Relaxed surfaces of BaI2O6 (P-3)

Miller indices refer to the conventional cell with roughly a = 6.0 Å, c = 5.8 Å. A slab's termination, or an adsorbate's site, needn't be the most stable one. Unless it was free, the lattice is the bulk crystal's, which may come from another functional.

A (0001) slab (3 Ba, 6 I and 18 O atoms), relaxed in r2SCAN:
27
Lattice="6.2422 0 0 -3.1211 5.4059 0 0 0 30.5" pbc="T T F"
I 0 3.604 7.786
O -0.445 2.037 8.535
O 1.579 4.002 8.535
O -1.134 4.773 8.535
Ba 0 0 10.172
O 3.993 0.461 11.614
O 1.524 1.717 11.614
O 3.846 3.228 11.614
I 3.121 1.802 12.479
I 0 3.604 12.937
O -0.699 2.164 13.8
O 1.597 3.719 13.8
O -0.898 4.93 13.8
Ba 0 0 15.25
O 4.019 0.476 16.7
O 1.524 1.687 16.7
O 3.82 3.242 16.7
I 3.121 1.802 17.563
I 0 3.604 18.021
O -0.725 2.178 18.886
O 1.597 3.689 18.886
O -0.872 4.945 18.886
Ba 0 0 20.328
O 4.255 0.633 21.965
O 1.542 1.404 21.965
O 3.566 3.369 21.965
I 3.121 1.802 22.714
